Relaxed crystal structures

TiPo (P63/mmc), relaxed in r2SCAN:
{"group": "P6_3/mmc", "cell": {"a": 4.162, "c": 6.984}, "sites": [["Ti", "2a", 0, 0, 0], ["Po", "2c", "1/3", "2/3", 0.25]]}

TiPo (P63/mmc), no spin, relaxed in r2SCAN:
{"group": "P6_3/mmc", "cell": {"a": 3.824, "c": 7.445}, "sites": [["Ti", "2a", 0, 0, 0], ["Po", "2c", "1/3", "2/3", 0.25]]}

Ti4TcMn (Pmmn), relaxed in r2SCAN:
{"group": "Pmmn", "origin": 2, "cell": {"a": 3.169, "b": 4.459, "c": 13.466}, "sites": [["Ti", "2a", 0.25, 0.25, -0.0024], ["Ti", "2a", 0.25, 0.25, 0.3332], ["Ti", "2b", 0.25, 0.75, 0.1798], ["Ti", "2b", 0.25, 0.75, 0.4817], ["Tc", "2a", 0.25, 0.25, 0.6687], ["Mn", "2b", 0.25, 0.75, 0.8367]]}
